Relaxed structures from a DFT study of AlHCl adsorbed on Mo(110)

They can include metastable forms and reference structures, such as a clean host or a free molecule. Learned potentials proposed many of the starting structures, and made any amorphous part.

A slab (AlClHMo64), relaxed in rev-vdW-DF2 with the first 32 atoms held:
67
Lattice="10.9074 0 0 -3.6358 10.2836 0 0 0 25" pbc="T T F"
Mo 0 0 6
Mo 2.727 0 6
Mo 5.454 0 6
Mo 8.181 0 6
Mo -0.909 2.571 6
Mo 1.818 2.571 6
Mo 4.545 2.571 6
Mo 7.272 2.571 6
Mo -1.818 5.142 6
Mo 0.909 5.142 6
Mo 3.636 5.142 6
Mo 6.363 5.142 6
Mo -2.727 7.713 6
Mo 0 7.713 6
Mo 2.727 7.713 6
Mo 5.454 7.713 6
Mo 0.909 1.285 8.226
Mo 3.636 1.285 8.226
Mo 6.363 1.285 8.226
Mo 9.089 1.285 8.226
Mo 0 3.856 8.226
Mo 2.727 3.856 8.226
Mo 5.454 3.856 8.226
Mo 8.181 3.856 8.226
Mo -0.909 6.427 8.226
Mo 1.818 6.427 8.226
Mo 4.545 6.427 8.226
Mo 7.272 6.427 8.226
Mo -1.818 8.998 8.226
Mo 0.909 8.998 8.226
Mo 3.636 8.998 8.226
Mo 6.363 8.998 8.226
Mo 4.554 2.584 10.449
Mo 3.64 5.159 10.446
Mo -0.918 10.271 10.449
Mo 7.256 10.274 10.446
Mo 5.446 0.005 10.477
Mo 8.177 0.002 10.46
Mo -0.909 2.572 10.46
Mo 1.824 2.566 10.456
Mo 7.275 2.567 10.466
Mo -1.814 5.139 10.476
Mo 0.908 5.141 10.46
Mo 6.364 5.14 10.471
Mo -2.725 7.712 10.471
Mo 0.005 7.711 10.466
Mo 2.724 7.715 10.46
Mo 5.453 7.713 10.461
Mo 0.872 1.278 12.58
Mo 6.392 1.28 12.613
Mo 9.081 1.294 12.615
Mo 0.025 3.838 12.645
Mo 5.464 3.845 12.601
Mo 2.72 3.893 12.581
Mo 8.193 3.859 12.603
Mo -0.908 6.414 12.603
Mo 1.807 6.432 12.616
Mo 4.54 6.418 12.593
Mo 7.263 6.434 12.614
Mo -1.804 8.992 12.601
Mo 0.924 8.972 12.613
Mo 3.648 8.989 12.601
Mo 6.37 9.005 12.592
Mo 3.67 1.262 12.687
H 3.871 1.118 14.488
Al 2.343 2.197 14.708
Cl 2.054 2.385 16.787

A slab (AlClHMo64), relaxed in rev-vdW-DF2 with the first 32 atoms held:
67
Lattice="10.9074 0 0 -3.6358 10.2836 0 0 0 25" pbc="T T F"
Mo 0 0 6
Mo 2.727 0 6
Mo 5.454 0 6
Mo 8.181 0 6
Mo -0.909 2.571 6
Mo 1.818 2.571 6
Mo 4.545 2.571 6
Mo 7.272 2.571 6
Mo -1.818 5.142 6
Mo 0.909 5.142 6
Mo 3.636 5.142 6
Mo 6.363 5.142 6
Mo -2.727 7.713 6
Mo 0 7.713 6
Mo 2.727 7.713 6
Mo 5.454 7.713 6
Mo 0.909 1.285 8.226
Mo 3.636 1.285 8.226
Mo 6.363 1.285 8.226
Mo 9.089 1.285 8.226
Mo 0 3.856 8.226
Mo 2.727 3.856 8.226
Mo 5.454 3.856 8.226
Mo 8.181 3.856 8.226
Mo -0.909 6.427 8.226
Mo 1.818 6.427 8.226
Mo 4.545 6.427 8.226
Mo 7.272 6.427 8.226
Mo -1.818 8.998 8.226
Mo 0.909 8.998 8.226
Mo 3.636 8.998 8.226
Mo 6.363 8.998 8.226
Mo 5.463 0.013 10.446
Mo 9.078 5.126 10.442
Mo -0.008 7.702 10.438
Mo -0.908 2.568 10.464
Mo 1.819 2.567 10.46
Mo 4.541 2.576 10.466
Mo 7.268 2.566 10.466
Mo 0.91 5.139 10.469
Mo 3.63 5.145 10.465
Mo 6.36 5.142 10.464
Mo 2.724 7.718 10.465
Mo 5.45 7.712 10.46
Mo 8.177 7.712 10.468
Mo -3.63 10.278 10.466
Mo -0.904 10.282 10.464
Mo 4.551 10.281 10.467
Mo 0.912 1.274 12.603
Mo 3.619 1.313 12.603
Mo 6.37 1.298 12.588
Mo 9.09 1.293 12.601
Mo 0.015 3.853 12.609
Mo 2.728 3.852 12.608
Mo 5.461 3.86 12.6
Mo 8.19 3.869 12.598
Mo -0.925 6.404 12.606
Mo 1.807 6.401 12.623
Mo 4.532 6.425 12.603
Mo 7.264 6.442 12.608
Mo -1.832 8.982 12.63
Mo 0.936 9.039 12.647
Mo 3.668 8.99 12.603
Mo 6.36 8.998 12.608
H 1.115 9.166 14.458
Al 0.019 7.753 14.691
Cl -0.103 7.536 16.787

A slab (AlClHMo64), relaxed in rev-vdW-DF2 with the first 32 atoms held:
67
Lattice="10.9074 0 0 -3.6358 10.2836 0 0 0 25" pbc="T T F"
Mo 0 0 6
Mo 2.727 0 6
Mo 5.454 0 6
Mo 8.181 0 6
Mo -0.909 2.571 6
Mo 1.818 2.571 6
Mo 4.545 2.571 6
Mo 7.272 2.571 6
Mo -1.818 5.142 6
Mo 0.909 5.142 6
Mo 3.636 5.142 6
Mo 6.363 5.142 6
Mo -2.727 7.713 6
Mo 0 7.713 6
Mo 2.727 7.713 6
Mo 5.454 7.713 6
Mo 0.909 1.285 8.226
Mo 3.636 1.285 8.226
Mo 6.363 1.285 8.226
Mo 9.089 1.285 8.226
Mo 0 3.856 8.226
Mo 2.727 3.856 8.226
Mo 5.454 3.856 8.226
Mo 8.181 3.856 8.226
Mo -0.909 6.427 8.226
Mo 1.818 6.427 8.226
Mo 4.545 6.427 8.226
Mo 7.272 6.427 8.226
Mo -1.818 8.998 8.226
Mo 0.909 8.998 8.226
Mo 3.636 8.998 8.226
Mo 6.363 8.998 8.226
Mo 9.066 5.122 10.436
Mo 5.458 0.011 10.462
Mo -0.905 2.571 10.47
Mo 1.82 2.571 10.46
Mo 4.54 2.573 10.46
Mo 7.266 2.564 10.468
Mo 0.893 5.132 10.456
Mo 3.628 5.147 10.463
Mo 6.356 5.145 10.46
Mo -2.723 7.713 10.464
Mo 0.015 7.709 10.461
Mo 2.72 7.725 10.469
Mo 5.455 7.711 10.459
Mo -3.629 10.283 10.464
Mo -0.898 10.272 10.472
Mo 4.549 10.282 10.47
Mo 0.91 1.277 12.604
Mo 3.626 1.324 12.598
Mo 6.379 1.306 12.59
Mo 9.095 1.292 12.609
Mo 0.009 3.846 12.606
Mo 2.738 3.841 12.61
Mo 5.454 3.859 12.597
Mo 8.187 3.856 12.589
Mo -0.971 6.412 12.585
Mo 4.581 6.427 12.62
Mo 7.241 6.433 12.617
Mo -1.828 8.986 12.618
Mo 3.667 9.01 12.586
Mo 6.378 9.002 12.602
Mo 1.898 6.396 12.661
Mo 0.924 9.056 12.662
H 2.002 6.497 14.51
Al 0.31 7.147 14.656
Cl 0.913 9.219 15.284

A slab (AlClHMo64), relaxed in rev-vdW-DF2 with the first 32 atoms held:
67
Lattice="10.9074 0 0 -3.6358 10.2836 0 0 0 25" pbc="T T F"
Mo 0 0 6
Mo 2.727 0 6
Mo 5.454 0 6
Mo 8.181 0 6
Mo -0.909 2.571 6
Mo 1.818 2.571 6
Mo 4.545 2.571 6
Mo 7.272 2.571 6
Mo -1.818 5.142 6
Mo 0.909 5.142 6
Mo 3.636 5.142 6
Mo 6.363 5.142 6
Mo -2.727 7.713 6
Mo 0 7.713 6
Mo 2.727 7.713 6
Mo 5.454 7.713 6
Mo 0.909 1.285 8.226
Mo 3.636 1.285 8.226
Mo 6.363 1.285 8.226
Mo 9.089 1.285 8.226
Mo 0 3.856 8.226
Mo 2.727 3.856 8.226
Mo 5.454 3.856 8.226
Mo 8.181 3.856 8.226
Mo -0.909 6.427 8.226
Mo 1.818 6.427 8.226
Mo 4.545 6.427 8.226
Mo 7.272 6.427 8.226
Mo -1.818 8.998 8.226
Mo 0.909 8.998 8.226
Mo 3.636 8.998 8.226
Mo 6.363 8.998 8.226
Mo 9.989 2.558 10.449
Mo 0.918 5.155 10.449
Mo 3.651 5.152 10.446
Mo 7.267 10.266 10.446
Mo 2.728 0 10.46
Mo 5.449 0.003 10.476
Mo 8.179 0.002 10.471
Mo 1.811 2.575 10.456
Mo 4.545 2.57 10.46
Mo 7.268 2.575 10.466
Mo -1.811 5.137 10.477
Mo 6.366 5.14 10.46
Mo -2.724 7.71 10.46
Mo -0.005 7.714 10.466
Mo 2.725 7.714 10.471
Mo 5.455 7.712 10.461
Mo 0.915 1.249 12.581
Mo 3.611 1.303 12.645
Mo 6.35 1.283 12.603
Mo 9.079 1.297 12.601
Mo 5.462 3.848 12.615
Mo 2.763 3.863 12.581
Mo 8.15 3.862 12.613
Mo 1.804 6.433 12.601
Mo 4.538 6.42 12.593
Mo 7.259 6.436 12.601
Mo -0.924 6.454 12.613
Mo -1.808 8.993 12.615
Mo 0.907 9.012 12.603
Mo 3.645 8.992 12.614
Mo 6.367 9.008 12.592
Mo -0.034 3.881 12.686
H -0.24 4.027 14.485
Al 1.287 2.945 14.709
Cl 1.558 2.742 16.788

A slab (AlClHMo64), relaxed in rev-vdW-DF2 with the first 32 atoms held:
67
Lattice="10.9074 0 0 -3.6358 10.2836 0 0 0 25" pbc="T T F"
Mo 0 0 6
Mo 2.727 0 6
Mo 5.454 0 6
Mo 8.181 0 6
Mo -0.909 2.571 6
Mo 1.818 2.571 6
Mo 4.545 2.571 6
Mo 7.272 2.571 6
Mo -1.818 5.142 6
Mo 0.909 5.142 6
Mo 3.636 5.142 6
Mo 6.363 5.142 6
Mo -2.727 7.713 6
Mo 0 7.713 6
Mo 2.727 7.713 6
Mo 5.454 7.713 6
Mo 0.909 1.285 8.226
Mo 3.636 1.285 8.226
Mo 6.363 1.285 8.226
Mo 9.089 1.285 8.226
Mo 0 3.856 8.226
Mo 2.727 3.856 8.226
Mo 5.454 3.856 8.226
Mo 8.181 3.856 8.226
Mo -0.909 6.427 8.226
Mo 1.818 6.427 8.226
Mo 4.545 6.427 8.226
Mo 7.272 6.427 8.226
Mo -1.818 8.998 8.226
Mo 0.909 8.998 8.226
Mo 3.636 8.998 8.226
Mo 6.363 8.998 8.226
Mo 1.806 2.557 10.441
Mo 5.465 7.725 10.44
Mo 0.001 0.001 10.46
Mo 5.457 0.001 10.465
Mo 8.184 0 10.459
Mo 4.545 2.565 10.466
Mo 7.264 2.574 10.477
Mo 9.994 2.572 10.463
Mo 0.899 5.146 10.458
Mo 3.634 5.143 10.454
Mo 6.368 5.143 10.462
Mo 9.086 5.142 10.461
Mo -2.721 7.71 10.466
Mo 0.006 7.711 10.472
Mo 2.725 7.722 10.458
Mo -0.912 10.28 10.464
Mo 0.92 1.296 12.599
Mo 3.632 1.304 12.625
Mo 6.394 1.27 12.612
Mo 9.1 1.278 12.605
Mo 2.677 3.845 12.585
Mo 8.185 3.849 12.602
Mo -0.022 3.881 12.611
Mo -0.909 6.429 12.607
Mo 7.279 6.402 12.614
Mo 4.566 6.458 12.585
Mo -1.828 9.018 12.603
Mo 0.927 8.985 12.601
Mo 3.614 9.01 12.615
Mo 6.365 8.987 12.589
Mo 5.404 3.885 12.688
Mo 1.827 6.423 12.659
H 5.124 2.161 13.731
Al 3.603 5.186 14.662
Cl 3.585 5.136 16.773
